Relaxed structures: Pm-3m FeCo(110) on I4/mmm Pt2Si(112)

2 cells of FeCo(110) on 1 of Pt2Si(112), with [1-10] along [11-1]; the film is strained by +1.9% and −1.5% in the plane and −0.2% along its normal. The learned potential PET-MAD placed the film on the substrate, for up to three pairs of terminations. DFT then relaxed up to 6 Å on each side of the interface, with the rest of the substrate held and the rest of the film rigid, and the same atoms of each slab alone.

The interface (12 Co, 12 Fe, 12 Pt and 6 Si atoms), relaxed in r2SCAN+rVV10:
42
Lattice="4.0764 0 0 0 5.569 0 0 0 35.84" pbc="T T F"
Si 2.414 2.789 6.832
Pt 0.376 1.43 6.945
Pt 0.377 4.143 6.949
Si 0.363 0.004 8.836
Pt 2.404 1.387 8.903
Pt 2.404 4.186 8.906
Pt 0.334 1.393 10.897
Si 2.37 2.785 10.89
Pt 0.334 4.177 10.896
Si 0.331 0 12.908
Pt 2.369 1.386 12.895
Pt 2.369 4.184 12.895
Pt 0.328 1.393 14.898
Si 2.366 2.785 14.892
Pt 0.328 4.177 14.898
Pt 2.367 1.4 16.892
Pt 2.367 4.171 16.892
Si 0.332 0.001 16.977
Co 0.324 1.398 18.951
Fe 2.364 2.785 19.047
Co 0.324 4.173 18.951
Fe 2.364 0.001 19.074
Fe 0.328 0.001 20.971
Co 2.366 1.396 21.012
Fe 0.327 2.786 20.977
Co 2.366 4.175 21.012
Fe 2.372 0.001 23.005
Co 0.333 1.393 22.995
Fe 2.372 2.786 23.008
Co 0.333 4.178 22.995
Fe 0.335 0.001 24.999
Co 2.373 1.393 24.999
Fe 0.335 2.786 24.999
Co 2.373 4.178 24.999
Fe 2.373 0.001 26.994
Co 0.335 1.393 26.994
Fe 2.373 2.786 26.994
Co 0.335 4.178 26.994
Fe 0.335 0.001 28.99
Co 2.373 1.393 28.99
Fe 0.335 2.786 28.99
Co 2.373 4.178 28.99

The strained slab of Pm-3m FeCo(110) alone (12 Co and 12 Fe atoms), relaxed in r2SCAN+rVV10:
24
Lattice="4.0764 0 0 0 5.569 0 0 0 23.04" pbc="T T F"
Fe 3.053 2.776 6.508
Fe 3.053 5.561 6.508
Co 1.015 1.384 6.597
Co 1.015 4.168 6.597
Co 3.054 1.384 8.519
Fe 1.016 2.776 8.496
Co 3.054 4.168 8.519
Fe 1.016 5.561 8.496
Co 1.014 1.384 10.525
Fe 3.052 2.776 10.518
Co 1.014 4.168 10.525
Fe 3.052 5.561 10.518
Co 3.053 1.384 12.518
Fe 1.014 2.776 12.518
Co 3.053 4.168 12.518
Fe 1.014 5.561 12.518
Co 1.014 1.384 14.513
Fe 3.053 2.776 14.513
Co 1.014 4.168 14.513
Fe 3.053 5.561 14.513
Co 3.053 1.384 16.508
Fe 1.014 2.776 16.508
Co 3.053 4.168 16.508
Fe 1.014 5.561 16.508
